Relaxed structures: R-3 MgPSe3(0001) on Fm-3m CaF2(111)

1 cell of MgPSe3(0001) on 3 of CaF2(111), with [11-20] along [1-21]; the film is strained by +4.0% and +4.0% in the plane and −2.2% along its normal. The learned potential PET-MAD placed the film on the substrate, for up to three pairs of terminations. DFT then relaxed up to 6 Å on each side of the interface, with the rest of the substrate held and the rest of the film rigid, and the same atoms of each slab alone.

The interface (18 Ca, 36 F, 6 Mg, 6 P and 18 Se atoms), relaxed in r2SCAN+rVV10:
84
Lattice="0 6.6465 0 -5.7561 -3.3233 0 0 0 50.4" pbc="T T F"
F -5.752 -3.321 7.054
F -3.833 0.002 7.054
F -1.914 3.325 7.054
Ca -5.754 1.106 7.863
Ca -1.917 1.106 7.863
Ca -3.835 4.429 7.863
F -5.752 -1.108 8.654
F -3.833 2.216 8.654
F -1.914 5.539 8.654
F -1.918 1.107 10.196
F -3.837 4.431 10.196
F 0 4.43 10.196
Ca -1.922 -1.108 10.98
Ca -3.841 2.215 10.98
Ca -0.004 2.215 10.98
F -3.837 -0.002 11.768
F -1.919 3.322 11.768
F 0 6.645 11.768
F -1.919 -1.108 13.339
F -3.837 2.216 13.339
F 0 2.215 13.339
Ca -3.837 0 14.123
Ca 0 0 14.123
Ca -1.919 3.323 14.123
F -3.837 -2.216 14.906
F -1.919 1.108 14.906
F 0 4.431 14.906
F -3.837 0 16.473
F 0 0 16.473
F -1.919 3.323 16.473
Ca -3.837 -2.216 17.256
Ca -1.919 1.108 17.256
Ca 0 4.431 17.256
F -1.919 -1.108 18.039
F -3.837 2.216 18.039
F 0 2.215 18.039
F -3.838 -2.216 19.605
F -1.92 1.108 19.603
F -0.001 4.431 19.603
Ca -1.92 -1.108 20.382
Ca -3.839 2.216 20.382
Ca -0.001 2.215 20.382
F -3.839 0.003 21.169
F -0.004 -0.002 21.169
F -1.917 3.322 21.169
F -5.751 -1.113 22.715
F -1.929 -1.112 22.715
F -3.839 2.224 22.715
Ca -3.84 0.004 23.497
Ca -0.007 -0.003 23.497
Ca -1.917 3.321 23.497
F -3.841 -2.216 24.313
F -1.922 1.107 24.282
F -0.003 4.431 24.279
Se -3.863 -0.068 26.881
Se -5.701 3.345 26.881
Se -1.982 3.367 26.882
P -3.848 -2.216 27.418
Mg -1.931 1.106 28.53
Mg -0.012 4.431 28.568
P -3.848 -2.216 29.63
Se -5.708 -1.167 30.216
Se -2.011 -1.131 30.218
Se -3.829 2.296 30.217
Se -3.906 0.057 33.487
Se -1.855 3.334 33.477
Se -0.039 6.577 33.479
P -0.016 4.434 34.048
Mg -3.847 -2.22 35.127
Mg -1.93 1.105 35.177
P -0.018 4.433 36.255
Se -5.74 -1.031 36.819
Se -3.93 2.194 36.823
Se -1.883 5.482 36.826
Se -3.781 0.029 40.05
Se -0.075 0.061 40.053
Se -1.951 3.253 40.05
P -1.937 1.115 40.621
Mg -3.852 -2.211 41.734
Mg -0.017 4.435 41.705
P -1.936 1.111 42.826
Se -1.924 -1.028 43.392
Se -3.795 2.17 43.391
Se -0.086 2.189 43.393

The strained slab of R-3 MgPSe3(0001) alone (6 Mg, 6 P and 18 Se atoms), relaxed in r2SCAN+rVV10:
30
Lattice="0 6.6465 0 -5.7561 -3.3233 0 0 0 30.24" pbc="T T F"
Se -3.867 -0.079 6.884
Se -5.703 3.35 6.883
Se -1.999 3.365 6.882
P -3.856 -2.219 7.45
Mg -1.937 1.107 8.542
Mg -0.016 4.428 8.57
P -3.855 -2.218 9.656
Se -5.717 -1.162 10.224
Se -2.01 -1.132 10.223
Se -3.835 2.29 10.226
Se -1.862 3.333 13.443
Se -0.046 6.576 13.444
Se -3.913 0.057 13.453
P -0.023 4.433 14.014
Mg -3.854 -2.22 15.093
Mg -1.937 1.105 15.143
P -0.025 4.433 16.221
Se -5.747 -1.032 16.785
Se -3.937 2.193 16.789
Se -1.89 5.481 16.791
Se -3.788 0.028 20.016
Se -0.082 0.061 20.019
Se -1.958 3.253 20.016
P -1.944 1.114 20.587
Mg -3.859 -2.211 21.7
Mg -0.024 4.435 21.671
P -1.943 1.111 22.792
Se -1.931 -1.028 23.358
Se -3.801 2.17 23.357
Se -0.093 2.189 23.359
